Relaxed point defects in La2Si2O7 (P-1)

Each is one defect in a periodic cell, named by the atoms that it adds and removes. Nearby atoms may have rearranged, and its site needn't be the most stable one. Unless it was free, the lattice is the bulk crystal's, which may come from another functional.

One interstitial Ag atom (AgLa16O56Si16, charge +1), loosely relaxed in r2SCAN:
89
Lattice="6.691 -6.8692 0.002 6.9499 6.8785 -0.0353 0.4012 1.5871 12.4097" pbc="T T T"
O 4.837 0.668 0.185
O 11.675 0.681 0.166
O 2.719 2.305 0.498
O 6.743 -2.072 0.55
O 9.481 2.162 0.563
O 6.852 4.825 0.574
Si 8.114 5.773 0.982
Si 7.921 -1.075 1.063
Si 3.969 1.615 1.237
Si 10.83 1.617 1.252
La 11.191 -1.801 1.495
O 0.73 0.339 1.58
La 4.581 -1.599 1.662
O 7.373 0.22 1.798
La 7.361 -4.165 1.854
La 7.466 2.602 1.872
O 4.802 -4.101 1.967
O 4.931 2.715 1.972
O 9.016 4.893 2.032
O 8.836 -2.018 2.066
O 3.574 0.546 2.378
O 10.553 0.514 2.424
Ag 12.953 -0.159 3.075
O 6.349 -2.34 3.584
O 6.474 4.448 3.648
O 8.872 -3.928 4.147
O 8.981 2.897 4.151
O 6.595 -5.254 4.307
O 10.956 -1.197 4.337
O 4.166 -1.142 4.291
O 6.758 1.477 4.254
La 8.533 -1.423 4.406
La 4.386 1.469 4.44
La 11.111 1.602 4.542
La 8.757 5.327 4.456
Si 5.38 -2.053 4.855
Si 5.457 4.737 4.905
Si 7.944 -4.87 5.094
Si 8.013 1.971 5.099
O 2.166 0.707 5.497
O 8.991 0.742 5.552
O 4.805 -3.309 5.675
O 4.925 3.449 5.685
O 6.343 -1.169 5.885
O 6.443 5.643 5.909
O 7.548 -4.069 6.489
O 7.646 2.833 6.461
O 9.051 -1.906 6.728
O 4.882 0.829 6.818
O 11.722 0.848 6.814
O 9.195 4.955 6.754
Si 5.88 -0.385 7.274
Si 6.004 6.48 7.271
Si 8.504 -3.182 7.53
Si 8.623 3.671 7.532
La 2.73 0.131 7.92
La 9.539 0.104 7.919
La 5.342 -3.87 8.048
La 5.454 2.97 8.026
O 7.137 0.185 8.092
O 2.995 2.747 8.116
O 9.817 2.721 8.058
O 7.286 7.016 8.076
O 5.001 -1.372 8.217
O 5.112 5.524 8.236
O 7.513 -2.869 8.779
O 7.641 3.976 8.785
O 3.75 0.973 9.914
O 10.462 1.037 9.925
O 4.962 -3.325 10.333
O 9.085 -1.145 10.33
O 5.103 3.522 10.313
O 9.281 5.699 10.296
La 6.569 -0.936 10.42
La 6.744 5.938 10.387
O 13.702 1.525 10.524
O 6.924 1.506 10.601
La 2.564 3.14 10.665
La 9.397 3.159 10.68
Si 3.337 -0.114 11.042
Si 10.091 -0.083 11.023
Si 6.017 -4.131 11.297
Si 6.151 2.732 11.289
O 11.411 -0.733 11.667
O 7.141 -3.033 11.771
O 4.602 -0.733 11.805
O 7.26 3.835 11.791
O 2.52 0.828 12.13
O 9.378 0.822 12.23

One interstitial Ag atom (AgLa16O56Si16, charge +3), loosely relaxed in r2SCAN:
89
Lattice="6.691 -6.8692 0.002 6.9499 6.8785 -0.0353 0.4012 1.5871 12.4097" pbc="T T T"
O 4.817 0.626 0.309
O 11.614 0.601 0.258
O 6.713 -2.183 0.484
O 9.508 2.221 0.531
O 6.892 4.734 0.507
O 2.694 2.208 0.623
Si 7.914 -1.196 0.954
Si 8.076 5.746 1.019
Si 10.754 1.576 1.306
Si 3.971 1.595 1.376
La 11.399 -1.671 1.589
La 4.6 -1.694 1.689
La 7.32 -4.363 1.867
O 8.916 -2.092 1.91
O 7.359 0.012 1.868
O 0.543 0.1 1.892
La 7.554 2.59 1.885
O 9.107 4.837 1.921
O 4.804 -4.232 2.07
O 4.969 2.675 2.074
O 3.543 0.529 2.528
O 10.274 0.539 2.465
O 6.658 4.524 3.356
O 6.426 -2.373 3.572
La 8.397 -0.961 3.938
O 11.035 -1.268 4.14
O 6.96 -5.14 4.238
O 7.036 1.383 4.22
O 9.092 3.052 4.188
La 8.78 5.569 4.222
O 4.219 -1.273 4.281
La 11.417 1.482 4.432
La 4.65 1.25 4.479
Si 5.691 4.833 4.577
O 9.137 -3.579 4.761
Si 5.45 -2.162 4.863
Si 8.238 2.033 5.096
Si 8.11 -4.788 5.284
O 5.295 3.451 5.387
O 2.362 0.782 5.549
O 9.218 0.773 5.493
O 6.511 5.831 5.616
O 4.984 -3.45 5.693
O 6.321 -1.128 5.847
Ag 3.667 4.198 6.188
O 7.707 2.667 6.528
O 9.054 4.981 6.694
O 7.524 -4.311 6.771
O 11.67 0.745 6.828
O 4.808 0.755 6.893
O 8.728 -1.925 6.992
Si 5.919 6.314 7.097
Si 5.794 -0.501 7.285
Si 8.581 3.692 7.518
O 4.887 5.108 7.618
Si 8.34 -3.307 7.806
La 2.603 0.057 7.947
La 9.384 0.273 7.903
O 9.81 2.797 8.097
O 7.066 6.667 8.147
La 5.25 -4.041 8.16
O 4.95 -1.524 8.197
O 6.997 0.152 8.157
O 2.999 2.802 8.244
La 5.632 2.493 8.441
O 7.606 3.9 8.811
O 7.373 -3.001 9.028
O 3.745 0.989 9.917
O 10.484 0.998 9.856
O 9.06 -1.149 10.306
O 9.223 5.758 10.312
O 4.921 -3.311 10.462
La 6.478 -1.064 10.493
O 13.483 1.426 10.493
O 6.662 1.513 10.513
O 5.111 3.62 10.471
La 6.706 5.89 10.519
La 9.424 3.219 10.692
La 2.627 3.197 10.796
Si 10.055 -0.068 11.007
Si 3.271 -0.05 11.077
Si 5.95 -4.22 11.366
Si 6.109 2.722 11.427
O 4.522 -0.692 11.846
O 11.331 -0.68 11.763
O 7.134 -3.208 11.878
O 7.312 3.706 11.898
O 2.411 0.923 12.126
O 9.205 0.901 12.071

One interstitial Ag atom (AgLa16O56Si16, charge -1), loosely relaxed in r2SCAN:
89
Lattice="6.691 -6.8692 0.002 6.9499 6.8785 -0.0353 0.4012 1.5871 12.4097" pbc="T T T"
O 4.802 0.669 0.197
O 11.639 0.721 0.206
O 9.479 2.266 0.51
O 2.776 2.415 0.517
O 6.905 4.8 0.543
O 6.722 -2.041 0.585
Si 8.111 5.82 0.961
Si 7.908 -1.038 1.087
O 0.908 0.53 1.071
Si 10.76 1.648 1.274
Si 3.991 1.674 1.258
La 11.327 -1.689 1.721
La 4.522 -1.588 1.662
O 7.311 0.277 1.743
La 7.355 -4.102 1.846
La 7.49 2.613 1.92
O 4.749 -4.101 2.026
O 4.996 2.722 1.986
O 8.818 -1.957 2.101
O 9.004 4.984 2.077
O 3.581 0.603 2.393
O 10.298 0.573 2.4
Ag 13.367 0.044 2.969
O 6.301 -2.242 3.549
O 6.445 4.095 3.812
O 8.979 2.838 4.099
O 6.688 -4.933 4.276
O 9.023 -3.845 4.254
O 10.902 -1.338 4.346
O 4.112 -1.122 4.325
La 8.505 -1.381 4.436
O 6.837 1.253 4.376
La 11.242 1.449 4.458
La 4.455 1.476 4.462
La 8.646 5.279 4.473
Si 5.323 -2.067 4.836
Si 5.445 4.667 4.951
Si 8.027 -4.786 5.127
Si 8.091 1.916 5.111
O 2.161 0.724 5.494
O 4.759 -3.355 5.617
O 9.109 0.73 5.603
O 4.88 3.438 5.838
O 6.303 -1.259 5.928
O 6.413 5.591 5.969
O 7.692 2.811 6.45
O 7.592 -4.091 6.574
O 9.042 -1.91 6.809
O 4.878 0.805 6.832
O 9.187 4.951 6.814
O 11.778 0.84 6.855
Si 5.877 -0.406 7.283
Si 6.014 6.446 7.328
Si 8.507 -3.181 7.625
Si 8.614 3.649 7.558
La 2.719 0.118 7.924
La 9.591 0.094 7.942
La 5.306 -3.816 7.984
O 7.152 0.171 8.071
O 9.807 2.709 8.112
La 5.435 2.934 8.101
O 7.296 6.968 8.146
O 4.998 -1.37 8.25
O 2.971 2.745 8.252
O 5.097 5.523 8.3
O 7.469 -2.866 8.831
O 7.609 3.925 8.799
O 3.804 0.895 9.909
O 10.457 0.979 9.97
O 9.32 5.619 10.243
O 11.87 3.446 10.266
O 9.125 -1.205 10.424
La 6.632 -0.911 10.417
O 5.057 3.54 10.369
La 6.737 5.942 10.479
O 6.887 1.539 10.588
O 13.779 1.551 10.645
La 9.38 3.106 10.682
La 2.495 3.024 10.848
Si 3.409 -0.239 11.004
Si 10.109 -0.114 11.112
Si 5.99 -4.113 11.334
Si 6.124 2.749 11.315
O 7.056 -2.935 11.748
O 4.682 -0.846 11.765
O 11.452 -0.656 11.794
O 7.245 3.838 11.804
O 2.642 0.646 12.137
O 9.317 0.857 12.217

One interstitial Ag atom (AgLa16O56Si16, charge -3), loosely relaxed in r2SCAN:
89
Lattice="6.691 -6.8692 0.002 6.9499 6.8785 -0.0353 0.4012 1.5871 12.4097" pbc="T T T"
O 4.838 0.685 0.326
O 11.796 0.794 0.305
Ag 9.506 -3.506 0.372
O 1.542 0.452 0.37
O 9.533 2.239 0.498
O 6.727 -1.986 0.623
O 6.766 4.747 0.769
Si 8.062 5.845 0.973
Si 7.974 -1.028 1.052
Si 10.808 1.709 1.293
Si 4.013 1.687 1.45
La 4.672 -1.582 1.707
La 7.307 -4.743 1.789
La 11.588 -1.488 1.847
O 7.404 0.225 1.886
La 7.545 2.606 1.946
O 2.205 -1.88 1.965
O 9.046 -1.786 2.048
O 4.808 -4.073 2.07
O 5.164 2.575 2.263
O 7.214 6.652 2.29
O 10.452 0.651 2.467
O 3.587 0.55 2.554
O 6.381 -2.274 3.641
O 6.532 4.385 3.762
O 9.078 3.016 4.109
O 8.996 -3.788 4.22
La 8.648 5.627 4.188
O 6.78 -5.28 4.28
La 8.549 -1.301 4.316
O 6.939 1.423 4.331
O 4.175 -1.11 4.389
O 11.078 -1.118 4.362
La 4.554 1.553 4.516
La 11.352 1.561 4.495
Si 5.403 -2.011 4.904
Si 5.557 4.807 4.98
Si 8.064 -4.772 5.098
Si 8.202 2.05 5.082
O 2.305 0.82 5.514
O 9.208 0.83 5.511
O 4.903 -3.311 5.705
O 4.995 3.563 5.817
O 6.384 -1.11 5.915
O 6.54 5.761 5.928
O 7.731 2.838 6.448
O 7.584 -4.047 6.503
O 9.037 -1.851 6.706
O 9.188 5.019 6.667
O 4.981 0.913 6.882
O 11.891 0.928 6.879
Si 5.992 -0.302 7.301
Si 6.131 6.53 7.341
Si 8.537 -3.133 7.522
Si 8.67 3.742 7.483
La 2.827 0.093 7.881
La 9.67 0.153 7.921
O 9.871 2.799 8.026
La 5.353 -3.798 8.064
O 7.25 0.287 8.081
O 3.039 2.806 8.102
La 5.51 3.035 8.146
O 5.196 5.559 8.233
O 7.408 7.024 8.173
O 5.127 -1.285 8.254
O 7.654 3.978 8.736
O 7.507 -2.88 8.76
O 9.672 5.437 9.837
O 9.115 -1.031 9.926
O 3.529 0.988 10.027
O 10.392 1.046 9.97
O 11.785 3.524 10.322
O 4.989 3.615 10.426
La 6.717 -0.808 10.476
O 6.676 1.606 10.51
O 13.647 1.631 10.512
La 2.44 3.101 10.644
La 9.346 3.091 10.603
La 6.847 6.061 10.623
Si 3.31 -0.353 10.939
Si 10 -0.163 11.111
Si 5.939 -4.057 11.304
Si 6.036 2.801 11.378
O 7.017 -2.906 11.711
O 11.567 -0.329 11.728
O 4.65 -0.656 11.775
O 7.229 3.83 11.829
O 8.969 6.697 11.847
O 9.154 1.054 12.082

One interstitial Ag atom (AgLa16O56Si16, charge -2, atomic moments summing to 0.6 μB), loosely relaxed in r2SCAN:
89
Lattice="6.691 -6.8692 0.002 6.9499 6.8785 -0.0353 0.4012 1.5871 12.4097" pbc="T T T"
O 4.781 0.715 0.178
O 11.609 0.733 0.177
O 9.461 2.281 0.441
O 2.779 2.468 0.534
O 6.929 4.826 0.544
O 6.723 -2.058 0.595
O 0.897 0.612 0.687
Si 7.901 -1.042 1.096
Si 8.074 5.906 1.115
Si 10.721 1.662 1.237
Si 3.992 1.715 1.262
La 4.463 -1.589 1.591
La 11.404 -1.585 1.718
O 7.294 0.279 1.734
La 7.319 -4.169 1.813
La 7.503 2.655 1.889
O 4.695 -4.081 1.999
O 4.997 2.75 2.006
O 8.83 -1.949 2.102
O 9.06 4.861 2.086
O 10.2 0.604 2.348
O 3.566 0.623 2.373
Ag 6.855 6.942 2.989
O 6.345 -2.314 3.58
O 6.467 4.191 3.766
O 8.966 2.808 4.103
O 8.938 -3.879 4.244
O 10.944 -1.282 4.321
O 4.176 -1.084 4.284
O 6.601 -5.069 4.434
La 8.52 -1.421 4.421
O 6.788 1.294 4.368
La 11.209 1.443 4.392
La 4.418 1.486 4.444
La 8.741 5.261 4.446
Si 5.346 -2.061 4.829
Si 5.468 4.694 4.929
Si 8.061 1.902 5.11
Si 7.994 -4.828 5.165
O 4.716 -3.317 5.607
O 2.195 0.736 5.562
O 9.068 0.705 5.592
O 4.889 3.464 5.794
O 6.312 -1.242 5.928
O 6.43 5.638 5.927
O 7.676 2.813 6.444
O 7.575 -4.075 6.587
O 9.058 -1.927 6.808
O 4.893 0.835 6.835
O 9.197 4.948 6.838
O 11.762 0.855 6.852
Si 5.888 -0.381 7.277
Si 6.022 6.471 7.3
Si 8.498 -3.181 7.64
Si 8.604 3.643 7.552
La 9.604 0.079 7.925
La 5.301 -3.803 7.964
La 2.734 0.127 7.952
O 7.173 0.179 8.06
O 9.789 2.685 8.093
La 5.398 2.985 8.09
O 7.3 6.972 8.132
O 4.999 -1.333 8.247
O 2.959 2.732 8.246
O 5.103 5.521 8.244
O 7.443 -2.84 8.816
O 7.599 3.927 8.79
O 3.727 0.905 9.971
O 10.429 0.954 9.955
O 11.792 3.422 10.222
O 5.051 3.575 10.345
O 9.282 5.626 10.283
O 9.127 -1.232 10.436
La 6.657 -0.898 10.395
La 6.744 5.972 10.514
O 6.864 1.565 10.571
O 13.714 1.57 10.567
La 9.341 3.085 10.662
La 2.43 2.939 10.958
Si 3.392 -0.261 11.059
Si 10.099 -0.129 11.115
Si 5.938 -4.099 11.289
Si 6.101 2.78 11.296
O 6.97 -2.888 11.682
O 4.722 -0.888 11.7
O 11.455 -0.631 11.804
O 7.227 3.856 11.796
O 9.287 0.848 12.2
O 2.75 0.562 12.295

One interstitial Ag atom (AgLa16O56Si16, charge +2, atomic moments summing to 0.9 μB), loosely relaxed in r2SCAN:
89
Lattice="6.691 -6.8692 0.002 6.9499 6.8785 -0.0353 0.4012 1.5871 12.4097" pbc="T T T"
O 4.822 0.627 0.297
O 11.611 0.605 0.255
O 6.715 -2.18 0.497
O 9.502 2.215 0.544
O 6.894 4.725 0.5
O 2.693 2.207 0.61
Si 7.911 -1.186 0.973
Si 8.073 5.741 1.013
Si 10.758 1.575 1.309
Si 3.973 1.597 1.361
La 11.417 -1.666 1.609
La 4.601 -1.685 1.695
La 7.333 -4.368 1.896
O 8.915 -2.09 1.914
O 7.359 0.016 1.89
O 0.54 0.106 1.869
La 7.538 2.578 1.908
O 9.103 4.839 1.923
O 4.805 -4.227 2.062
O 4.968 2.682 2.056
O 3.545 0.532 2.511
O 10.297 0.528 2.465
O 6.644 4.56 3.358
O 6.396 -2.388 3.576
La 8.395 -1.035 3.996
O 6.893 -5.229 4.249
O 11.038 -1.291 4.159
O 7.015 1.352 4.239
O 9.053 3.037 4.17
La 8.763 5.568 4.239
O 4.195 -1.272 4.271
La 4.613 1.302 4.483
La 11.419 1.448 4.452
O 9.042 -3.624 4.582
Si 5.688 4.793 4.618
Si 5.417 -2.163 4.866
Si 8.22 2.013 5.094
Si 8.08 -4.783 5.231
O 5.363 3.393 5.385
O 2.341 0.79 5.539
O 9.215 0.762 5.488
O 4.951 -3.451 5.692
O 6.512 5.788 5.663
O 6.291 -1.125 5.838
Ag 3.667 4.198 6.189
O 7.738 2.66 6.539
O 7.519 -4.267 6.722
O 9.083 4.98 6.692
O 11.692 0.738 6.84
O 4.814 0.766 6.896
O 8.661 -1.867 6.997
Si 5.949 6.31 7.151
Si 5.812 -0.483 7.286
Si 8.613 3.691 7.515
Si 8.341 -3.267 7.765
O 4.982 5.156 7.8
La 2.61 0.084 7.927
La 9.419 0.22 7.897
La 5.267 -4.044 8.147
O 7.017 0.182 8.139
O 9.833 2.798 8.11
O 7.135 6.754 8.134
O 4.985 -1.511 8.213
O 2.993 2.821 8.224
La 5.631 2.562 8.386
O 7.633 3.915 8.804
O 7.386 -3.036 9.026
O 3.725 1.002 9.918
O 10.48 0.996 9.871
O 9.059 -1.155 10.327
O 9.223 5.753 10.32
O 4.924 -3.312 10.46
La 6.492 -1.051 10.471
O 13.484 1.422 10.514
O 6.665 1.512 10.491
O 5.112 3.618 10.467
La 6.695 5.895 10.487
La 9.423 3.212 10.686
La 2.61 3.193 10.775
Si 10.054 -0.069 11.022
Si 3.268 -0.047 11.073
Si 5.953 -4.213 11.37
Si 6.114 2.714 11.409
O 4.527 -0.685 11.836
O 11.334 -0.677 11.774
O 7.132 -3.197 11.884
O 7.311 3.706 11.885
O 2.414 0.922 12.129
O 9.202 0.901 12.084

One O vacancy (La16O55Si16, charge +2), loosely relaxed in r2SCAN:
87
Lattice="6.691 -6.8692 0.002 6.9499 6.8785 -0.0353 0.4012 1.5871 12.4097" pbc="T T T"
O 11.705 0.623 0.214
O 6.569 -2.081 0.55
O 9.594 2.286 0.555
O 6.838 4.937 0.635
Si 7.698 -1.014 0.998
Si 1.11 -0.955 1.104
Si 10.808 1.512 1.273
Si 5.317 1.035 1.424
O 6.896 0.373 1.512
La 4.375 -1.981 1.696
La 11.361 -1.702 1.736
O 0.737 0.379 1.88
O 5.352 2.576 1.874
La 7.719 2.859 1.994
O 4.839 -4.325 2.112
La 7.266 -4.194 2.068
O 8.652 -1.808 2.057
O 8.979 4.975 2.07
O 4.358 0.263 2.424
O 10.312 0.462 2.387
O 6.229 -2.407 3.6
O 6.456 4.525 3.586
O 8.862 -3.922 4.084
O 9.03 2.97 4.142
O 6.912 1.389 4.243
O 6.708 -5.427 4.324
O 10.915 -1.243 4.285
O 4.011 -1.263 4.44
La 8.469 -1.398 4.462
La 4.502 1.373 4.531
La 11.288 1.413 4.491
La 8.595 5.52 4.469
Si 5.271 -2.153 4.905
Si 5.454 4.748 4.859
Si 7.991 -4.861 5.101
Si 8.142 1.977 5.093
O 9.117 0.749 5.549
O 2.283 0.787 5.555
O 4.985 3.424 5.625
O 4.836 -3.466 5.716
O 6.272 -1.235 5.884
O 6.389 5.668 5.893
O 7.574 -4.026 6.464
O 7.713 2.786 6.475
O 9.081 -1.879 6.733
O 9.166 4.992 6.72
O 4.931 0.814 6.868
O 11.713 0.851 6.851
Si 5.885 -0.447 7.291
Si 5.997 6.484 7.285
Si 8.534 -3.165 7.513
Si 8.65 3.701 7.519
La 2.722 0.121 7.946
La 9.559 0.138 7.969
La 5.51 2.984 7.986
La 5.374 -3.921 8.073
O 7.194 0.041 8.067
O 3.027 2.76 8.092
O 9.847 2.793 8.132
O 7.28 7.044 8.068
O 4.986 -1.396 8.257
O 5.107 5.537 8.25
O 7.568 -2.887 8.799
O 7.65 4.037 8.753
O 10.496 1.033 10.024
O 3.637 1.052 9.952
O 5.031 3.684 10.234
O 6.734 1.583 10.257
O 5.044 -3.273 10.416
O 9.033 -1.116 10.43
La 6.511 -0.932 10.411
O 9.148 5.803 10.371
La 6.615 5.98 10.422
O 13.677 1.514 10.522
La 2.591 3.183 10.536
La 9.415 3.269 10.637
Si 3.223 -0.015 11.095
Si 9.99 -0.012 11.147
Si 6.108 2.798 11.085
Si 6.066 -4.142 11.357
O 7.253 3.821 11.664
O 4.499 -0.704 11.773
O 7.252 -3.12 11.879
O 11.205 -0.698 11.953
O 9.081 0.989 12.15
O 2.474 0.963 12.215
O 5.197 2.256 12.355

One O vacancy (La16O55Si16), loosely relaxed in r2SCAN:
87
Lattice="6.691 -6.8692 0.002 6.9499 6.8785 -0.0353 0.4012 1.5871 12.4097" pbc="T T T"
O 4.815 0.696 0.22
O 11.619 0.687 0.192
O 9.5 2.243 0.511
O 6.782 -2.223 0.587
O 2.661 2.233 0.55
O 6.908 4.715 0.564
Si 8.068 -1.219 0.897
Si 8.078 5.745 1.059
Si 3.964 1.648 1.286
Si 10.792 1.654 1.263
O 7.487 0.161 1.512
La 4.67 -1.598 1.701
La 11.492 -1.585 1.72
La 7.354 -4.329 1.927
O 0.482 0.103 1.882
La 7.504 2.508 1.866
O 4.817 -4.119 1.995
O 8.991 -2.008 2.031
O 4.946 2.736 1.998
O 9.105 4.875 1.997
O 3.579 0.567 2.432
O 10.411 0.589 2.424
O 6.387 -2.353 3.599
O 6.515 4.478 3.618
O 9.043 2.939 4.131
O 8.911 -3.916 4.156
O 6.887 1.401 4.216
O 6.718 -5.392 4.293
La 8.574 -1.395 4.336
O 4.191 -1.162 4.299
O 11.013 -1.17 4.286
La 8.693 5.47 4.315
La 4.472 1.482 4.459
La 11.286 1.486 4.459
Si 5.398 -2.08 4.866
Si 5.518 4.776 4.87
Si 8.004 -4.878 5.103
Si 8.136 1.965 5.066
O 2.281 0.746 5.536
O 9.111 0.742 5.545
O 4.875 -3.372 5.662
O 4.984 3.488 5.665
O 6.352 -1.189 5.906
O 6.453 5.682 5.909
O 7.692 2.776 6.447
O 7.589 -4.066 6.489
O 9.07 -1.863 6.741
O 9.197 4.963 6.679
O 4.95 0.851 6.846
O 11.753 0.864 6.872
Si 5.92 -0.388 7.293
Si 6.041 6.492 7.295
Si 8.544 -3.162 7.52
Si 8.66 3.674 7.471
La 2.746 0.109 7.928
La 5.382 -3.848 8.015
La 9.563 0.134 8.017
La 5.489 2.989 8.021
O 7.184 0.14 8.129
O 3.049 2.778 8.092
O 9.863 2.753 8.061
O 7.335 7.004 8.087
O 5.007 -1.357 8.23
O 5.134 5.55 8.268
O 7.672 3.981 8.733
O 7.543 -2.884 8.778
O 3.682 1.041 9.955
O 10.127 1.105 10.202
O 4.948 -3.269 10.345
O 5.117 3.562 10.338
O 9.22 5.787 10.336
O 9.065 -1.205 10.433
La 6.55 -0.977 10.478
O 13.46 1.447 10.465
La 6.616 5.931 10.477
O 6.824 1.452 10.622
La 9.377 3.297 10.624
La 2.594 3.201 10.678
Si 3.26 -0.021 11.102
Si 5.939 -4.168 11.296
Si 9.873 -0.063 11.326
Si 6.132 2.715 11.316
O 7.137 -3.169 11.783
O 4.543 -0.642 11.846
O 7.258 3.811 11.778
O 11.322 -0.585 11.865
O 2.406 0.926 12.173

One O vacancy (La16O55Si16, charge -2), loosely relaxed in r2SCAN:
87
Lattice="6.691 -6.8692 0.002 6.9499 6.8785 -0.0353 0.4012 1.5871 12.4097" pbc="T T T"
O 4.857 0.656 0.248
O 11.621 0.726 0.221
O 2.681 2.154 0.505
O 9.49 2.325 0.575
O 6.884 4.757 0.573
O 6.719 -1.988 0.67
Si 8.083 -0.945 0.92
Si 8.082 5.762 1.058
Si 3.972 1.619 1.282
Si 10.784 1.697 1.284
La 11.362 -1.576 1.58
La 4.683 -1.575 1.714
La 7.402 -4.206 1.847
O 0.556 0.201 1.789
La 7.474 2.522 1.942
O 4.829 -4.097 2.017
O 8.967 -2.017 1.973
O 4.922 2.741 1.986
O 7.383 0.073 2.111
O 9.047 4.884 2.057
O 3.594 0.565 2.45
O 10.406 0.631 2.446
O 6.347 -2.389 3.629
O 6.498 4.513 3.575
O 8.899 -3.906 4.109
O 6.714 -5.397 4.244
La 8.501 -1.269 4.19
O 9.017 2.999 4.18
O 4.183 -1.123 4.341
O 10.991 -1.125 4.265
O 6.82 1.539 4.323
La 8.677 5.491 4.327
La 11.3 1.501 4.449
La 4.448 1.526 4.467
Si 5.505 4.828 4.821
Si 5.38 -2.064 4.891
Si 7.987 -4.861 5.056
Si 8.121 2.025 5.125
O 2.271 0.768 5.517
O 9.094 0.776 5.515
O 4.821 -3.349 5.67
O 4.992 3.55 5.65
O 6.483 5.743 5.834
O 6.35 -1.169 5.906
O 7.534 -4.08 6.437
O 7.687 2.786 6.528
O 9.027 -1.915 6.676
O 9.162 4.954 6.731
O 11.8 0.886 6.848
O 4.985 0.887 6.856
Si 5.929 -0.378 7.309
Si 6.103 6.522 7.251
Si 8.497 -3.194 7.481
Si 8.652 3.675 7.564
La 9.627 0.024 7.942
La 2.789 0.089 7.928
La 5.324 -3.794 8.018
O 2.995 2.709 8.033
La 5.451 3.056 8.013
O 9.851 2.745 8.12
O 7.373 7.037 8.077
O 4.956 -1.349 8.173
O 7.198 0.101 8.157
O 5.226 5.531 8.186
O 7.471 -2.964 8.729
O 7.642 3.971 8.803
O 9.508 -1.567 9.832
O 3.68 0.981 9.954
O 9.988 0.887 10.132
O 11.842 3.447 10.298
O 5.103 3.517 10.344
O 9.255 5.699 10.362
La 6.684 5.909 10.49
La 6.772 -0.867 10.603
O 6.893 1.529 10.613
O 13.625 1.452 10.612
La 2.555 3.096 10.62
La 9.341 3.018 10.769
Si 9.77 -0.455 11.136
Si 3.316 -0.122 11.1
Si 5.959 -4.159 11.321
Si 6.126 2.731 11.334
O 7.103 -3.072 11.78
O 4.645 -0.682 11.808
O 11.323 -0.659 11.762
O 7.224 3.823 11.855
O 2.5 0.825 12.201

One O vacancy (La16O55Si16, charge -1, atomic moments summing to 0.5 μB), relaxed in r2SCAN:
87
Lattice="6.691 -6.8692 0.002 6.9499 6.8785 -0.0353 0.4012 1.5871 12.4097" pbc="T T T"
O 4.758 0.697 0.208
O 11.596 0.7 0.173
O 2.637 2.27 0.488
O 6.767 -2.064 0.612
O 9.472 2.252 0.551
O 6.86 4.704 0.553
Si 8.019 5.749 1.056
Si 7.903 -0.928 1.156
Si 3.887 1.637 1.28
Si 10.782 1.656 1.269
La 4.624 -1.562 1.745
La 11.408 -1.606 1.687
O 0.415 0.139 1.81
La 7.369 -4.256 1.915
La 7.435 2.52 1.91
O 4.822 -4.14 2.01
O 8.937 -1.968 2.03
O 4.854 2.737 2.003
O 9.006 4.871 2.029
O 3.366 0.593 2.402
O 10.417 0.576 2.424
O 6.372 -2.456 3.646
O 6.5 4.456 3.578
O 8.906 -3.885 4.14
O 6.991 1.451 4.23
O 9.12 2.996 4.168
O 6.775 -5.442 4.293
La 8.553 -1.383 4.331
O 4.162 -1.224 4.321
O 11.011 -1.192 4.285
La 8.668 5.51 4.308
La 4.568 1.385 4.372
La 11.356 1.475 4.438
Si 5.517 4.742 4.846
Si 5.385 -2.122 4.891
Si 8.051 -4.878 5.09
Si 8.223 2.011 5.088
O 2.334 0.751 5.528
O 9.182 0.765 5.538
O 5.021 3.445 5.644
O 4.879 -3.399 5.721
O 6.345 -1.187 5.892
O 6.477 5.659 5.87
O 7.603 -4.107 6.493
O 7.739 2.773 6.481
O 9.064 -1.899 6.714
O 9.189 4.98 6.707
O 11.802 0.842 6.838
O 4.979 0.84 6.862
Si 5.941 -0.406 7.301
Si 6.071 6.46 7.266
Si 8.547 -3.189 7.512
Si 8.677 3.692 7.513
La 2.786 0.109 7.9
La 9.605 0.102 7.904
La 5.505 2.984 8
La 5.38 -3.897 8.062
O 7.223 0.109 8.115
O 3.062 2.769 8.093
O 9.879 2.775 8.096
O 7.349 6.975 8.088
O 5.027 -1.371 8.235
O 5.158 5.499 8.208
O 7.557 -2.904 8.777
O 7.677 3.968 8.771
O 10.479 1.003 9.936
O 3.616 1.006 9.961
O 5.073 3.592 10.331
O 4.946 -3.281 10.355
O 9.114 -1.162 10.377
O 9.229 5.698 10.384
La 6.581 -0.923 10.526
O 6.719 1.485 10.523
O 13.565 1.495 10.51
La 6.697 5.917 10.452
La 2.562 3.168 10.662
La 9.405 3.151 10.694
Si 3.248 -0.072 11.118
Si 10.083 -0.065 11.099
Si 5.962 -4.139 11.315
Si 6.069 2.726 11.3
O 7.123 -3.094 11.803
O 11.398 -0.66 11.809
O 4.564 -0.644 11.834
O 7.247 3.744 11.805
O 2.395 0.881 12.184
O 9.265 0.907 12.154
